Relaxed surfaces of SBF7 (P63mc)

Miller indices refer to the conventional cell with roughly a = 6.0 Å, c = 9.2 Å. A slab's termination, or an adsorbate's site, needn't be the most stable one. Unless it was free, the lattice is the bulk crystal's, which may come from another functional.

A (0001) slab (4 B, 28 F and 4 S atoms), relaxed in r2SCAN+D3(BJ) with the first 18 atoms held:
36
Lattice="5.9771 0 0 -2.9886 5.1764 0 0 0 29.2722" pbc="T T F"
F 2.989 1.725 11.428
F 0 2.131 11.382
F -1.143 4.111 11.382
F 1.143 4.111 11.382
S 0 3.451 12.165
B 2.989 1.725 12.799
F 2.989 0.407 13.308
F 1.847 2.385 13.308
F 4.13 2.385 13.308
F 1.845 1.065 15.964
F 4.132 1.065 15.964
F 2.989 3.045 15.964
F 0 3.451 16.01
S 2.989 1.725 16.747
B 0 3.451 17.381
F -1.142 2.792 17.89
F 1.142 2.792 17.89
F 0 4.769 17.89
F 1.849 1.068 6.822
F 4.128 1.068 6.822
F 2.989 3.041 6.822
F 0 3.451 6.819
S 2.989 1.725 7.625
B 0 3.451 8.196
F -1.142 2.791 8.697
F 1.142 2.791 8.697
F 0 4.77 8.697
F 2.989 1.725 20.581
F 0 2.134 20.576
F -1.141 4.11 20.576
F 1.141 4.11 20.576
S 0 3.451 21.373
B 2.989 1.725 21.964
F 2.989 0.405 22.458
F 1.845 2.386 22.458
F 4.132 2.386 22.458

A (11-20) slab (8 B, 56 F and 8 S atoms), relaxed in r2SCAN+D3(BJ) with the first 28 atoms held:
72
Lattice="9.1642 0 0 0 10.3527 0 0 0 24.852" pbc="T T F"
F 5.721 0.407 10.932
F 3.842 1.725 10.932
B 5.213 1.725 10.932
S 9.16 1.725 10.932
F 8.378 3.045 10.932
F 3.795 7.307 10.932
B 0.63 8.627 10.932
S 4.578 8.627 10.932
F 8.424 8.627 10.932
F 1.139 9.945 10.932
F 8.378 1.065 12.075
F 5.721 2.385 12.073
F 1.139 7.968 12.073
F 3.795 9.287 12.075
F 1.139 2.792 12.779
F 3.795 4.111 12.777
F 8.378 6.242 12.777
F 5.721 7.561 12.779
F 3.795 2.131 13.92
B 0.63 3.451 13.92
S 4.578 3.451 13.92
F 8.424 3.451 13.92
F 1.139 4.769 13.92
F 5.721 5.584 13.92
F 3.842 6.902 13.92
B 5.213 6.902 13.92
S 9.16 6.902 13.92
F 8.378 8.222 13.92
F 4.27 4.245 6.684
F 8.852 6.107 6.684
F 1.435 3.326 6.889
F 6.017 7.027 6.889
F 4.228 2.131 7.53
F 8.81 8.222 7.53
S 4.831 3.506 7.912
F 8.523 3.46 7.873
S 0.249 6.846 7.912
F 3.941 6.893 7.873
B 0.721 3.533 8.037
B 5.303 6.82 8.037
F 1.052 4.866 8.542
F 5.634 5.487 8.542
F 3.741 3.888 8.901
F 8.323 6.465 8.901
F 1.153 2.643 9.05
F 5.736 7.709 9.05
F 8.369 1.061 9.797
F 5.726 2.383 9.785
F 1.144 7.97 9.785
F 3.787 9.291 9.797
F 1.144 2.793 15.067
F 3.787 4.115 15.055
F 8.369 6.238 15.055
F 5.726 7.559 15.067
F 5.736 2.533 15.802
F 1.153 7.82 15.802
F 8.323 1.288 15.951
F 3.741 9.065 15.951
F 5.634 0.31 16.31
F 1.052 10.043 16.31
B 5.303 1.643 16.815
B 0.721 8.709 16.815
S 0.249 1.67 16.94
S 4.831 8.683 16.94
F 3.941 1.717 16.979
F 8.523 8.636 16.979
F 8.81 3.045 17.322
F 4.228 7.307 17.322
F 6.017 1.851 17.963
F 1.435 8.502 17.963
F 8.852 0.931 18.168
F 4.27 9.422 18.168

A (10-10) slab (6 B, 42 F and 6 S atoms), relaxed in r2SCAN+D3(BJ):
54
Lattice="5.9771 0 0 0 9.1642 0 0 0 28.3146" pbc="T T F"
F 2.989 5.741 6.792
F 1.855 8.411 7.43
F 4.122 8.411 7.43
S 2.989 0 8.137
F 2.989 3.861 8.117
B 2.989 5.237 8.064
F 0 3.845 8.466
F 1.844 5.747 8.77
F 4.133 5.747 8.77
F 1.146 1.105 9.148
F 4.831 1.105 9.148
F 2.989 8.379 9.436
B 0 0.607 9.827
S 0 4.628 9.783
F 0 8.403 9.833
F 1.138 3.835 10.451
F 4.84 3.835 10.451
F 0 1.138 11.123
F 0 5.764 11.98
F 1.141 8.397 12.663
F 4.836 8.397 12.663
S 0 0.021 13.321
F 0 3.872 13.281
B 0 5.243 13.284
F 2.989 3.835 13.668
F 1.142 5.747 13.957
F 4.835 5.747 13.957
F 1.847 1.164 14.358
F 4.131 1.164 14.358
F 0 8.417 14.646
B 2.989 0.661 15.03
S 2.989 4.603 14.994
F 2.989 8.454 15.033
F 1.847 3.815 15.651
F 4.13 3.815 15.651
F 2.989 1.182 16.335
F 2.989 5.72 17.192
F 1.851 8.417 17.864
F 4.126 8.417 17.864
S 2.989 0.046 18.531
F 2.989 3.821 18.481
B 2.989 5.189 18.488
F 0 3.797 18.879
F 1.843 5.687 19.167
F 4.134 5.687 19.167
F 1.144 1.165 19.545
F 4.833 1.165 19.545
F 2.989 8.427 19.849
S 0 4.583 20.177
F 0 8.443 20.197
B 0 0.655 20.25
F 1.134 3.829 20.884
F 4.844 3.829 20.884
F 0 1.159 21.523

A (11-23) slab (12 B, 84 F and 12 S atoms), relaxed in r2SCAN+D3(BJ) with the first 66 atoms held:
108
Lattice="10.3527 0 0 5.1764 12.8206 0 0 0 30.4656" pbc="T T F"
S 6.902 9.823 11.369
F 13.145 11.439 11.352
F 6.242 8.464 11.639
B 13.804 10.277 11.813
F 2.131 1.808 11.89
F 6.902 1.841 11.922
F 2.385 4.477 11.916
F 11.418 7.973 12.141
F 4.769 10.64 12.168
S 3.451 2.368 12.437
F 7.561 3.983 12.42
F 4.111 1.009 12.707
B 6.902 2.821 12.881
F 3.045 7.174 12.958
F 8.627 7.207 12.99
F 13.145 9.842 12.984
F 9.287 0.518 13.209
F 5.584 3.185 13.236
S 12.078 7.733 13.505
F 7.968 9.349 13.489
F 11.418 6.374 13.775
B 8.627 8.187 13.949
F 12.484 12.539 14.026
F 7.561 2.387 14.052
F 6.902 12.572 14.058
F 6.242 5.883 14.277
F 9.945 8.55 14.305
S 8.627 0.278 14.573
F 2.385 1.893 14.557
F 14.464 11.739 14.843
B 1.725 0.731 15.017
F 3.451 5.117 15.126
F 8.222 5.084 15.094
F 7.968 7.752 15.121
F 9.287 11.248 15.345
F 10.76 1.095 15.373
S 6.902 5.643 15.641
F 13.145 7.259 15.625
F 6.242 4.284 15.911
B 3.451 6.097 16.085
F 2.385 0.297 16.189
F 7.307 10.449 16.162
F 12.078 10.482 16.194
F 11.418 3.793 16.413
F 4.769 6.46 16.441
S 8.627 11.008 16.709
F 12.737 12.624 16.693
F 9.287 9.65 16.979
F 3.045 2.994 17.23
B 12.078 11.462 17.153
F 8.627 3.027 17.262
F 2.792 5.662 17.257
F 4.111 9.158 17.481
F 10.76 11.826 17.509
S 1.725 3.553 17.778
F 7.968 5.169 17.761
F 1.065 2.194 18.047
B 8.627 4.007 18.221
F 6.902 8.392 18.331
F 12.484 8.359 18.298
F 12.737 11.027 18.325
F 6.242 1.703 18.549
F 9.945 4.37 18.577
S 13.804 8.918 18.846
F 7.561 10.534 18.829
F 4.111 7.56 19.116
F 6.871 5.925 7.704
F 3.363 6.549 7.859
F 4.161 8.677 8.194
F 6.962 8.135 8.324
B 6.786 6.832 8.718
F 12.363 8.171 8.721
F 9.254 4.537 8.943
S 3.419 7.586 8.988
F 5.469 6.719 9.345
F 7.231 3.849 9.757
F 7.704 6.523 9.758
F 1.639 3.77 9.865
F 6.239 10.122 10.018
F 12.509 5.98 10.206
S 8.574 4.357 10.315
F 9.17 2.962 10.581
B 11.978 4.795 10.772
F 8.219 9.302 10.786
F 13.841 9.256 10.855
F 4.105 2.585 11.059
F 10.664 5.088 11.193
F 3.399 0.968 19.335
B 6.869 9.366 19.297
F 8.208 0.887 19.355
F 7.968 3.561 19.38
F 5.479 9.779 19.495
F 2.791 3.123 19.834
S 6.889 1.427 19.924
F 6.205 0.07 20.13
B 3.406 1.934 20.318
F 7.38 8.986 20.499
F 6.261 12.388 20.575
F 4.714 2.245 20.711
F 13.893 11.653 21.198
F 2.677 1.502 21.446
F 8.167 11.646 21.594
F 7.859 0.827 21.952
S 6.792 12.236 21.993
F 6.161 10.876 22.323
B 13.818 12.5 22.285
F 9.983 0.213 22.537
F 13.356 11.907 23.41
